Relaxed surfaces of LuCs3H6 (P21/c)

Miller indices refer to the conventional cell with roughly a = 12.1 Å, b = 7.0 Å, c = 12.1 Å, beta = 107.8°. A slab's termination, or an adsorbate's site, needn't be the most stable one. Unless it was free, the lattice is the bulk crystal's, which may come from another functional.

A (010) slab (24 Cs, 48 H and 8 Lu atoms), relaxed in r2SCAN:
80
Lattice="11.7743 0 0 3.6561 11.458 0 0 0 30.2732" pbc="T T F"
H 4.725 10.256 8.672
H 10.719 1.36 8.766
H 6.649 7.274 8.91
H 6.933 4.009 9.048
H 9.533 6.14 9.202
Cs 3.836 7.613 9.54
Cs 4.123 3.255 9.849
Lu 0.03 0.046 9.938
Cs 11.395 3.923 9.919
Lu 7.609 5.777 9.977
Cs 7.39 10.008 10.02
H 13.76 10.225 10.102
H 1.734 1.307 10.158
Cs 8.112 1.376 10.192
Cs 11.602 7.999 10.342
H 5.741 5.648 11.032
H 2.199 5.142 11.088
H 8.474 4.413 11.411
H 7.947 7.293 11.4
H 4.534 10.272 11.467
H 10.994 1.199 11.586
H 5.166 1.208 11.801
H 10.499 10.224 11.828
H 11.614 5.806 12.407
H 14.156 7.602 12.412
Lu 13.593 5.704 13.108
Cs 5.536 8 13.113
H 7.897 10.18 13.349
Lu 9.613 11.411 13.325
Cs 1.998 0.963 13.382
H 7.69 1.177 13.388
Cs 6.217 3.968 13.43
Cs 13.579 10.345 13.43
Cs 10.062 3.312 13.676
Cs 9.533 7.427 13.788
H 1.325 3.81 13.877
H 3.686 5.459 14.079
H 5.067 1.201 14.752
H 12.829 6.628 14.846
H 10.444 10.193 14.851
H 6.942 6.628 15.427
H 4.556 10.193 15.422
H 10.954 1.201 15.521
H 9.573 5.459 16.194
H 7.212 3.81 16.397
Cs 3.646 7.427 16.485
Cs 4.175 3.312 16.597
Cs 12.104 3.968 16.843
Cs 7.692 10.345 16.843
Cs 7.885 0.963 16.891
H 1.803 1.177 16.885
H 13.784 10.18 16.924
Lu 3.726 11.411 16.948
Lu 7.706 5.704 17.166
Cs 11.423 8 17.161
H 5.726 5.806 17.866
H 8.269 7.602 17.861
H 4.612 10.224 18.446
H 11.053 1.208 18.472
H 5.107 1.199 18.687
H 10.421 10.272 18.806
H 2.587 4.413 18.862
H 13.834 7.293 18.873
H 8.086 5.142 19.185
H 11.628 5.648 19.242
Cs 5.715 7.999 19.931
H 7.621 1.307 20.115
Cs 2.225 1.376 20.081
H 7.873 10.225 20.171
Lu 5.917 0.046 20.335
Lu 13.496 5.777 20.296
Cs 13.277 10.008 20.253
Cs 10.01 3.255 20.424
Cs 5.508 3.923 20.354
Cs 9.724 7.613 20.734
H 3.646 6.14 21.071
H 12.82 4.009 21.225
H 12.536 7.274 21.363
H 4.832 1.36 21.507
H 10.612 10.256 21.602
